Relaxed structures: R-3m MoB2(10-11) on Ia-3 Lu2O3(100)

5 cells of MoB2(10-11) on 1 of Lu2O3(100), with [2-531] along [001]; the film is strained by +3.1% and −3.8% in the plane and +0.2% along its normal. The learned potential PET-MAD placed the film on the substrate, for up to three pairs of terminations. DFT then relaxed up to 6 Å on each side of the interface, with the rest of the substrate held and the rest of the film rigid, and the same atoms of each slab alone.

The interface (100 B, 64 Lu, 50 Mo and 96 O atoms), relaxed in r2SCAN+rVV10:
310
Lattice="10.2395 0 0 0 10.2395 0 0 0 48" pbc="T T F"
O 8.641 6.395 6.747
Lu 4.771 7.437 7.953
Lu 9.754 7.615 7.954
Lu 7.916 5.096 8.204
Lu 2.535 0.127 8.29
O 1.357 8.552 8.685
O 3.85 1.578 8.924
O 6.37 6.756 8.903
O 9.248 3.618 8.962
O 3.634 6.191 9.011
O 4.071 9.027 9.048
O 8.786 9.011 9.038
O 6.956 0.855 9.175
O 6.459 3.995 9.392
O 1.242 1.13 9.484
O 9.104 6.34 9.519
Lu 7.758 2.461 10.137
Lu 5.287 0.431 10.178
Lu 2.668 2.428 10.449
Lu 5.215 5.334 10.366
Lu 2.547 7.615 10.352
Lu 7.63 7.798 10.392
Lu 10.178 9.929 10.357
Lu 10.121 4.731 10.503
O 9.194 1.216 11.442
O 4.031 3.875 11.41
O 1.131 6.339 11.358
O 6.14 9.032 11.405
O 3.576 1.097 11.741
O 1.256 3.55 11.736
O 6.685 6.244 11.725
O 1.57 9.105 11.665
O 6.373 1.624 11.812
O 8.688 4.011 11.786
O 3.877 6.683 11.828
O 8.98 8.693 11.877
Lu 7.64 0.053 12.607
Lu 2.584 5.116 12.618
Lu 0.331 7.689 12.95
Lu 5.445 7.681 12.949
Lu 4.822 2.536 12.958
Lu 9.899 2.548 12.966
Lu 7.667 5.125 13.305
Lu 2.564 10.225 13.285
O 1.23 1.562 14.091
O 6.349 3.558 14.091
O 9.01 6.682 14.091
O 3.89 8.678 14.091
O 8.678 1.11 14.211
O 3.558 4.01 14.211
O 1.562 6.229 14.211
O 6.682 9.13 14.211
O 4.01 1.23 14.543
O 9.13 3.89 14.543
O 6.229 6.349 14.543
O 1.11 9.01 14.543
Lu 0 0.339 15.541
Lu 2.56 2.56 15.541
Lu 7.68 2.56 15.541
Lu 5.12 4.78 15.541
Lu 0 5.459 15.541
Lu 2.56 7.68 15.541
Lu 7.68 7.68 15.541
Lu 5.12 9.9 15.541
O 6.229 1.23 16.539
O 1.11 3.89 16.539
O 4.01 6.349 16.539
O 9.13 9.01 16.539
O 1.562 1.11 16.871
O 6.682 4.01 16.871
O 8.678 6.229 16.871
O 3.558 9.13 16.871
O 9.01 1.562 16.991
O 3.89 3.558 16.991
O 1.23 6.682 16.991
O 6.349 8.678 16.991
Lu 7.68 0 17.761
Lu 2.56 5.12 17.761
Lu 0.339 2.56 18.101
Lu 5.459 2.56 18.101
Lu 4.78 7.68 18.101
Lu 9.9 7.68 18.101
Lu 2.56 0 18.44
Lu 7.68 5.12 18.44
O 3.89 1.562 19.21
O 9.01 3.558 19.21
O 6.349 6.682 19.21
O 1.23 8.678 19.21
O 6.682 1.11 19.331
O 1.562 4.01 19.331
O 3.558 6.229 19.331
O 8.678 9.13 19.331
O 1.11 1.23 19.663
O 6.229 3.89 19.663
O 9.13 6.349 19.663
O 4.01 9.01 19.663
Lu 5.12 0.339 20.661
Lu 2.56 2.56 20.661
Lu 7.68 2.56 20.661
Lu 0 4.78 20.661
Lu 5.12 5.459 20.661
Lu 2.56 7.68 20.661
Lu 7.68 7.68 20.661
Lu 0 9.9 20.661
O 9.13 1.23 21.659
O 4.01 3.89 21.659
O 1.11 6.349 21.659
O 6.229 9.01 21.659
O 3.558 1.11 21.991
O 8.678 4.01 21.991
O 6.682 6.229 21.991
O 1.562 9.13 21.991
O 6.349 1.562 22.111
O 1.23 3.558 22.111
O 3.89 6.682 22.111
O 9.01 8.678 22.111
Lu 2.58 5.118 22.833
Lu 7.666 0.011 22.871
Lu 4.811 2.567 23.211
Lu 9.865 2.555 23.207
Lu 0.334 7.649 23.2
Lu 5.439 7.658 23.213
Lu 2.618 10.171 23.535
Lu 7.665 5.102 23.602
O 1.216 1.454 24.094
O 3.618 4.076 24.377
O 1.599 6.209 24.427
O 6.64 9.128 24.413
O 8.623 1.146 24.494
O 6.333 3.566 24.462
O 9.025 6.629 24.453
O 3.885 8.573 24.465
O 4.075 1.184 24.733
O 9.081 3.871 24.832
O 6.202 6.34 24.784
O 1.139 8.915 24.762
Lu 2.546 2.53 25.513
Lu 0.019 0.207 25.644
Lu 0.142 5.408 25.713
Lu 7.595 7.795 25.718
Lu 7.617 2.535 25.861
Lu 5.1 4.804 25.872
Lu 2.462 7.671 25.916
Lu 5.109 9.788 25.873
O 1.154 3.795 26.646
O 8.955 9.129 26.583
O 1.603 1.034 26.683
O 6.224 1.109 26.89
O 3.819 3.488 26.958
O 1.272 6.465 27.125
O 6.348 8.62 27.129
O 3.445 9.106 27.254
O 6.489 3.91 27.376
O 4.162 6.176 27.35
O 8.848 1.864 27.494
Lu 2.436 4.957 28.006
Lu 7.678 9.979 28.01
Lu 0.76 2.254 28.068
Lu 4.954 2.268 28.184
B 3.464 9.199 28.564
B 6.614 4.179 28.825
B 4.469 6.322 28.789
B 8.63 2.068 28.955
O 2.756 2.427 28.989
B 0.399 10.135 29.149
B 5.599 5.301 29.645
B 7.675 3.203 29.732
B 1.642 9.372 29.742
B 9.664 1.019 29.813
B 3.596 7.349 29.777
B 3.256 2.926 30.272
B 1.217 4.88 30.34
B 5.36 0.892 30.442
B 9.422 6.983 30.443
B 7.391 9.049 30.435
Mo 9.907 3.334 30.629
Mo 7.825 5.405 30.564
Mo 5.782 7.502 30.569
Mo 3.741 9.538 30.597
Mo 1.721 1.315 30.695
Mo 7.577 1.054 30.901
Mo 5.55 3.135 30.906
Mo 3.47 5.192 30.912
Mo 1.403 7.167 30.931
Mo 9.635 9.19 30.94
B 10.079 5.567 31.127
B 3.944 1.551 31.217
B 1.912 3.567 31.242
B 8.017 7.629 31.151
B 5.987 9.709 31.177
B 5.733 5.384 31.447
B 7.789 3.318 31.497
B 3.695 7.437 31.495
B 1.657 9.437 31.516
B 9.841 1.245 31.564
B 0.671 0.263 32.439
B 8.851 2.333 32.427
B 6.835 4.426 32.384
B 4.8 6.468 32.391
B 2.715 8.476 32.429
B 6.58 0.057 32.839
B 4.542 2.127 32.832
B 2.501 4.174 32.828
B 0.447 6.205 32.807
B 8.625 8.235 32.848
Mo 2.968 0.562 33.103
Mo 0.925 2.595 33.1
Mo 9.103 4.62 33.085
Mo 7.06 6.675 33.075
Mo 5.02 8.733 33.095
Mo 8.831 0.256 33.47
Mo 6.784 2.322 33.479
Mo 4.75 4.375 33.464
Mo 2.691 6.407 33.459
Mo 0.645 8.438 33.478
B 5.208 0.744 33.775
B 3.164 2.791 33.782
B 1.115 4.831 33.771
B 9.307 6.862 33.771
B 7.25 8.919 33.774
B 0.871 0.489 34.143
B 9.064 2.541 34.134
B 7.021 4.596 34.119
B 4.972 6.642 34.121
B 2.928 8.692 34.135
B 10.132 1.561 35.014
B 8.084 3.609 35.014
B 6.037 5.657 35.014
B 3.989 7.705 35.014
B 1.941 9.753 35.014
B 5.806 1.329 35.389
B 3.758 3.377 35.389
B 1.71 5.425 35.389
B 9.902 7.473 35.389
B 7.854 9.521 35.389
Mo 2.174 1.799 35.667
Mo 0.126 3.847 35.667
Mo 8.317 5.895 35.667
Mo 6.269 7.943 35.667
Mo 4.221 9.991 35.667
Mo 8.05 1.521 36.071
Mo 6.002 3.569 36.071
Mo 3.954 5.617 36.071
Mo 1.906 7.665 36.071
Mo 10.098 9.713 36.071
B 4.415 1.996 36.349
B 2.367 4.044 36.349
B 0.319 6.092 36.349
B 8.511 8.14 36.349
B 6.463 10.188 36.349
B 0.097 1.767 36.735
B 8.288 3.815 36.735
B 6.24 5.863 36.735
B 4.193 7.911 36.735
B 2.145 9.959 36.735
B 1.165 0.786 37.629
B 9.356 2.834 37.629
B 7.308 4.881 37.629
B 5.26 6.929 37.629
B 3.212 8.977 37.629
B 7.085 0.563 37.966
B 5.037 2.611 37.966
B 2.989 4.659 37.966
B 0.941 6.707 37.966
B 9.133 8.755 37.966
Mo 3.445 1.018 38.269
Mo 1.397 3.066 38.269
Mo 9.589 5.114 38.269
Mo 7.541 7.162 38.269
Mo 5.493 9.21 38.269
Mo 9.328 0.755 38.64
Mo 7.28 2.803 38.64
Mo 5.232 4.851 38.64
Mo 3.184 6.899 38.64
Mo 1.137 8.947 38.64
B 5.678 1.204 38.89
B 3.63 3.252 38.89
B 1.582 5.3 38.89
B 9.773 7.348 38.89
B 7.726 9.396 38.89
B 1.373 0.992 39.37
B 9.564 3.04 39.37
B 7.516 5.088 39.37
B 5.468 7.136 39.37
B 3.42 9.184 39.37
B 2.461 0.033 40.37
B 0.413 2.081 40.37
B 8.605 4.128 40.37
B 6.557 6.176 40.37
B 4.509 8.224 40.37
Mo 4.726 0.249 40.724
B 6.306 1.828 40.677
Mo 2.678 2.297 40.724
B 4.258 3.876 40.677
Mo 0.63 4.345 40.724
B 2.21 5.924 40.677
Mo 8.822 6.393 40.724
B 0.162 7.972 40.677
Mo 6.774 8.441 40.724
B 8.353 10.02 40.677
Mo 8.502 1.976 41.027
Mo 6.454 4.024 41.027
Mo 4.406 6.072 41.027
Mo 2.358 8.12 41.027
Mo 0.311 10.168 41.027
B 6.895 0.37 41.164
B 4.847 2.418 41.164
B 2.799 4.466 41.164
B 0.751 6.514 41.164
B 8.943 8.562 41.164

The strained slab of R-3m MoB2(10-11) alone (100 B and 50 Mo atoms), relaxed in r2SCAN+rVV10:
150
Lattice="10.2395 0 0 0 10.2395 0 0 0 25.6" pbc="T T F"
B 0.403 0.023 6.77
B 8.595 2.071 6.77
B 6.547 4.119 6.77
B 4.499 6.167 6.77
B 2.451 8.215 6.77
B 9.693 1.122 7.33
B 7.645 3.17 7.33
B 5.597 5.217 7.33
B 3.549 7.265 7.33
B 1.502 9.313 7.33
B 5.345 0.87 8.153
B 3.297 2.918 8.153
B 1.25 4.966 8.153
B 9.441 7.014 8.153
B 7.393 9.062 8.153
Mo 1.631 1.252 8.283
Mo 9.823 3.299 8.283
Mo 7.775 5.347 8.283
Mo 5.727 7.395 8.283
Mo 3.679 9.443 8.283
Mo 7.549 1.026 8.55
Mo 5.501 3.074 8.55
Mo 3.454 5.121 8.55
Mo 1.406 7.169 8.55
Mo 9.597 9.217 8.55
B 3.881 1.454 8.712
B 1.833 3.502 8.712
B 10.025 5.549 8.712
B 7.977 7.597 8.712
B 5.929 9.645 8.712
B 9.804 1.233 9.175
B 7.756 3.281 9.175
B 5.708 5.329 9.175
B 3.66 7.376 9.175
B 1.613 9.424 9.175
B 0.645 0.265 10.064
B 8.837 2.313 10.064
B 6.789 4.361 10.064
B 4.741 6.409 10.064
B 2.693 8.457 10.064
B 6.538 0.015 10.482
B 4.49 2.062 10.482
B 2.442 4.11 10.482
B 0.394 6.158 10.482
B 8.585 8.206 10.482
Mo 2.924 0.496 10.76
Mo 0.876 2.544 10.76
Mo 9.067 4.592 10.76
Mo 7.019 6.64 10.76
Mo 4.971 8.688 10.76
Mo 8.791 0.219 11.116
Mo 6.743 2.267 11.116
Mo 4.695 4.315 11.116
Mo 2.647 6.363 11.116
Mo 0.599 8.411 11.116
B 5.164 0.69 11.413
B 3.116 2.738 11.413
B 1.069 4.786 11.413
B 9.26 6.833 11.413
B 7.212 8.881 11.413
B 0.832 0.452 11.789
B 9.023 2.499 11.789
B 6.975 4.547 11.789
B 4.927 6.595 11.789
B 2.879 8.643 11.789
B 10.096 1.524 12.66
B 8.048 3.572 12.66
B 6 5.62 12.66
B 3.952 7.668 12.66
B 1.904 9.716 12.66
B 5.769 1.292 13.035
B 3.721 3.34 13.035
B 1.673 5.388 13.035
B 9.865 7.436 13.035
B 7.817 9.483 13.035
Mo 2.137 1.762 13.313
Mo 0.089 3.81 13.313
Mo 8.281 5.858 13.313
Mo 6.233 7.906 13.313
Mo 4.185 9.954 13.313
Mo 8.013 1.484 13.717
Mo 5.965 3.532 13.717
Mo 3.917 5.58 13.717
Mo 1.869 7.627 13.717
Mo 10.061 9.675 13.717
B 4.379 1.959 13.995
B 2.331 4.007 13.995
B 0.283 6.055 13.995
B 8.474 8.103 13.995
B 6.426 10.151 13.995
B 0.06 1.73 14.382
B 8.252 3.777 14.382
B 6.204 5.825 14.382
B 4.156 7.873 14.382
B 2.108 9.921 14.382
B 1.128 0.748 15.275
B 9.319 2.796 15.275
B 7.272 4.844 15.275
B 5.224 6.892 15.275
B 3.176 8.94 15.275
B 7.048 0.526 15.612
B 5 2.574 15.612
B 2.953 4.622 15.612
B 0.905 6.67 15.612
B 9.096 8.717 15.612
Mo 3.408 0.981 15.915
Mo 1.36 3.029 15.915
Mo 9.552 5.076 15.915
Mo 7.504 7.124 15.915
Mo 5.456 9.172 15.915
Mo 9.292 0.718 16.286
Mo 7.244 2.766 16.286
Mo 5.196 4.814 16.286
Mo 3.148 6.862 16.286
Mo 1.1 8.91 16.286
B 5.641 1.167 16.536
B 3.593 3.215 16.536
B 1.545 5.263 16.536
B 9.737 7.311 16.536
B 7.689 9.358 16.536
B 1.336 0.955 17.017
B 9.527 3.002 17.017
B 7.48 5.05 17.017
B 5.432 7.098 17.017
B 3.384 9.146 17.017
B 0.377 2.043 18.016
B 8.569 4.091 18.016
B 6.521 6.139 18.016
B 4.473 8.187 18.016
B 2.425 10.235 18.016
B 6.269 1.791 18.323
B 4.221 3.839 18.323
B 2.173 5.887 18.323
B 0.125 7.935 18.323
B 8.317 9.983 18.323
Mo 4.689 0.212 18.371
Mo 2.641 2.26 18.371
Mo 0.594 4.308 18.371
Mo 8.785 6.355 18.371
Mo 6.737 8.403 18.371
Mo 8.466 1.939 18.673
Mo 6.418 3.987 18.673
Mo 4.37 6.035 18.673
Mo 2.322 8.083 18.673
Mo 0.274 10.13 18.673
B 6.859 0.333 18.811
B 4.811 2.381 18.811
B 2.763 4.429 18.811
B 0.715 6.477 18.811
B 8.906 8.525 18.811

The interface (100 B, 64 Lu, 50 Mo and 96 O atoms), relaxed in r2SCAN+rVV10:
310
Lattice="10.2395 0 0 0 10.2395 0 0 0 48" pbc="T T F"
O 6.517 3.846 6.755
O 8.832 6.405 6.752
Lu 7.676 5.127 7.894
Lu 5.659 2.553 7.988
Lu 9.704 7.688 7.99
Lu 2.559 0.004 8.38
O 3.798 1.747 8.775
O 1.325 8.504 8.775
O 9.054 3.707 9.048
O 6.299 6.54 9.045
O 6.686 1.093 9.064
O 8.674 9.147 9.062
O 1.27 1.055 9.555
O 6.228 3.75 9.593
O 9.127 6.491 9.591
O 3.849 9.192 9.555
Lu 7.818 2.479 10.287
Lu 7.538 7.766 10.285
Lu 5.226 0.359 10.396
Lu 10.132 9.886 10.396
Lu 2.593 2.447 10.481
Lu 9.99 4.841 10.513
Lu 5.369 5.402 10.513
Lu 2.527 7.798 10.482
O 3.978 3.891 11.432
O 1.143 6.353 11.432
O 9.189 1.201 11.478
O 6.17 9.043 11.479
O 1.203 3.571 11.728
O 3.92 6.671 11.727
O 3.575 1.12 11.761
O 8.62 3.979 11.843
O 6.742 6.266 11.841
O 1.545 9.122 11.761
O 6.389 1.565 11.908
O 8.974 8.679 11.908
Lu 2.561 5.123 12.619
Lu 7.679 0.001 12.69
Lu 4.814 2.562 12.999
Lu 9.9 2.554 13.007
Lu 0.304 7.681 12.999
Lu 5.458 7.688 13.006
Lu 2.559 0 13.354
Lu 7.678 5.121 13.394
O 1.23 1.562 14.142
O 6.349 3.558 14.142
O 9.01 6.682 14.142
O 3.89 8.678 14.142
O 8.678 1.11 14.262
O 3.558 4.01 14.262
O 1.562 6.229 14.262
O 6.682 9.13 14.262
O 4.01 1.23 14.594
O 9.13 3.89 14.594
O 6.229 6.349 14.594
O 1.11 9.01 14.594
Lu 0 0.339 15.592
Lu 2.56 2.56 15.592
Lu 7.68 2.56 15.592
Lu 5.12 4.78 15.592
Lu 0 5.459 15.592
Lu 2.56 7.68 15.592
Lu 7.68 7.68 15.592
Lu 5.12 9.9 15.592
O 6.229 1.23 16.59
O 1.11 3.89 16.59
O 4.01 6.349 16.59
O 9.13 9.01 16.59
O 1.562 1.11 16.922
O 6.682 4.01 16.922
O 8.678 6.229 16.922
O 3.558 9.13 16.922
O 9.01 1.562 17.042
O 3.89 3.558 17.042
O 1.23 6.682 17.042
O 6.349 8.678 17.042
Lu 7.68 0 17.812
Lu 2.56 5.12 17.812
Lu 0.339 2.56 18.152
Lu 5.459 2.56 18.152
Lu 4.78 7.68 18.152
Lu 9.9 7.68 18.152
Lu 2.56 0 18.491
Lu 7.68 5.12 18.491
O 3.89 1.562 19.262
O 9.01 3.558 19.262
O 6.349 6.682 19.262
O 1.23 8.678 19.262
O 6.682 1.11 19.382
O 1.562 4.01 19.382
O 3.558 6.229 19.382
O 8.678 9.13 19.382
O 1.11 1.23 19.714
O 6.229 3.89 19.714
O 9.13 6.349 19.714
O 4.01 9.01 19.714
Lu 5.12 0.339 20.712
Lu 2.56 2.56 20.712
Lu 7.68 2.56 20.712
Lu 0 4.78 20.712
Lu 5.12 5.459 20.712
Lu 2.56 7.68 20.712
Lu 7.68 7.68 20.712
Lu 0 9.9 20.712
O 9.13 1.23 21.71
O 4.01 3.89 21.71
O 1.11 6.349 21.71
O 6.229 9.01 21.71
O 3.558 1.11 22.042
O 8.678 4.01 22.042
O 6.682 6.229 22.042
O 1.562 9.13 22.042
O 6.349 1.562 22.162
O 1.23 3.558 22.162
O 3.89 6.682 22.162
O 9.01 8.678 22.162
Lu 2.582 5.123 22.911
Lu 7.681 10.219 22.917
Lu 9.92 2.549 23.284
Lu 4.779 2.574 23.299
Lu 0.328 7.712 23.252
Lu 5.424 7.681 23.274
Lu 2.548 0.028 23.612
Lu 7.63 5.097 23.648
O 3.851 8.715 24.303
O 1.577 6.268 24.367
O 8.965 6.65 24.446
O 8.731 1.071 24.466
O 1.247 1.605 24.521
O 6.66 9.095 24.455
O 6.293 3.576 24.552
O 3.559 4.04 24.584
O 4.006 1.263 24.808
O 9.066 3.853 24.809
O 1.056 9.078 24.772
O 6.161 6.319 24.86
Lu 0.134 5.438 25.603
Lu 7.675 2.363 25.724
Lu 2.435 7.779 25.836
Lu 7.598 7.773 25.792
Lu 5.078 9.925 25.832
Lu 0.034 0.332 25.933
Lu 2.638 2.541 25.925
Lu 5.028 4.846 25.954
O 8.887 9.185 26.552
O 6.384 1.093 26.723
O 1.151 3.903 26.684
O 3.796 6.325 26.755
O 0.996 6.697 26.947
O 3.556 9.111 27.04
O 9.022 1.654 27.189
O 6.262 8.632 27.198
O 1.669 1.372 27.531
O 3.866 3.566 27.49
Lu 2.24 5.34 27.98
Lu 7.674 10.168 27.966
Lu 4.626 7.751 28.194
Lu 0.099 2.813 28.257
B 2.056 1.224 28.916
B 4.03 3.322 28.894
O 0.358 4.877 29.044
B 6.159 5.276 28.986
O 2.595 7.125 29.099
B 8.211 7.399 29.171
B 0.037 9.489 29.203
B 7.301 6.208 29.669
B 9.378 8.295 29.734
B 1.208 0.108 29.839
B 3.187 2.144 29.787
B 5.248 4.171 29.761
B 0.888 4.459 30.333
B 2.971 6.539 30.356
B 7.031 0.383 30.472
B 9.07 2.451 30.481
B 4.974 8.573 30.548
Mo 5.45 1.956 30.639
Mo 7.502 4.012 30.648
Mo 9.556 6.047 30.649
Mo 1.381 8.104 30.679
Mo 3.421 10.122 30.679
Mo 9.264 0.179 30.985
Mo 1.096 2.19 31.019
Mo 3.17 4.248 30.963
Mo 5.241 6.307 31.009
Mo 7.25 8.376 30.975
B 7.678 1.787 31.227
B 5.641 9.976 31.246
B 9.762 3.813 31.298
B 1.58 5.834 31.271
B 3.609 7.88 31.343
B 3.352 2.001 31.543
B 5.408 4.05 31.552
B 7.475 6.095 31.554
B 9.525 8.132 31.563
B 1.321 10.182 31.596
B 2.403 0.917 32.485
B 4.447 2.96 32.459
B 6.501 5.012 32.466
B 8.528 7.08 32.47
B 0.326 9.124 32.485
B 8.295 1.172 32.906
B 0.112 3.208 32.899
B 2.163 5.246 32.867
B 4.209 7.293 32.922
B 6.247 9.358 32.915
Mo 4.682 0.685 33.143
Mo 6.722 2.734 33.135
Mo 8.776 4.791 33.149
Mo 0.575 6.836 33.137
Mo 2.63 8.867 33.166
Mo 2.367 3.005 33.547
Mo 4.408 5.043 33.543
Mo 6.465 7.094 33.549
Mo 8.501 9.152 33.544
Mo 0.314 0.956 33.552
B 6.92 0.496 33.843
B 8.968 2.546 33.846
B 0.787 4.588 33.842
B 2.824 6.62 33.847
B 4.875 8.678 33.851
B 2.591 0.726 34.2
B 4.64 2.771 34.19
B 6.689 4.819 34.193
B 8.736 6.871 34.197
B 0.54 8.916 34.203
B 3.653 1.711 35.082
B 5.701 3.759 35.082
B 7.749 5.807 35.082
B 9.797 7.855 35.082
B 1.605 9.903 35.082
B 9.566 1.943 35.457
B 1.375 3.991 35.457
B 3.423 6.039 35.457
B 5.471 8.087 35.457
B 7.519 10.135 35.457
Mo 5.934 1.473 35.735
Mo 7.982 3.521 35.735
Mo 10.03 5.569 35.735
Mo 1.838 7.617 35.735
Mo 3.886 9.665 35.735
Mo 1.571 1.752 36.139
Mo 3.619 3.799 36.139
Mo 5.666 5.847 36.139
Mo 7.714 7.895 36.139
Mo 9.762 9.943 36.139
B 8.176 1.276 36.417
B 10.224 3.324 36.417
B 2.032 5.372 36.417
B 4.08 7.42 36.417
B 6.128 9.468 36.417
B 3.857 1.506 36.803
B 5.905 3.554 36.803
B 7.953 5.601 36.803
B 10.001 7.649 36.803
B 1.809 9.697 36.803
B 2.877 0.439 37.697
B 4.925 2.487 37.697
B 6.973 4.535 37.697
B 9.021 6.583 37.697
B 0.829 8.631 37.697
B 8.798 0.661 38.034
B 0.606 2.709 38.034
B 2.654 4.757 38.034
B 4.702 6.805 38.034
B 6.75 8.853 38.034
Mo 5.157 0.207 38.337
Mo 7.205 2.255 38.337
Mo 9.253 4.302 38.337
Mo 1.062 6.35 38.337
Mo 3.11 8.398 38.337
Mo 0.801 0.469 38.708
Mo 2.849 2.517 38.708
Mo 4.897 4.565 38.708
Mo 6.945 6.613 38.708
Mo 8.993 8.661 38.708
B 7.39 0.02 38.958
B 9.438 2.068 38.958
B 1.246 4.116 38.958
B 3.294 6.164 38.958
B 5.342 8.212 38.958
B 3.085 0.233 39.438
B 5.133 2.28 39.438
B 7.181 4.328 39.438
B 9.229 6.376 39.438
B 1.037 8.424 39.438
B 4.174 1.192 40.438
B 6.222 3.24 40.438
B 8.27 5.288 40.438
B 0.078 7.335 40.438
B 2.126 9.383 40.438
B 10.066 1.444 40.745
B 1.874 3.492 40.745
B 3.922 5.54 40.745
B 5.97 7.588 40.745
B 8.018 9.636 40.745
Mo 6.439 0.976 40.792
Mo 8.486 3.023 40.792
Mo 0.295 5.071 40.792
Mo 2.343 7.119 40.792
Mo 4.391 9.167 40.792
Mo 2.023 1.296 41.095
Mo 4.071 3.344 41.095
Mo 6.119 5.392 41.095
Mo 8.167 7.44 41.095
Mo 10.215 9.488 41.095
B 8.608 0.854 41.232
B 0.416 2.902 41.232
B 2.464 4.95 41.232
B 4.512 6.998 41.232
B 6.56 9.046 41.232
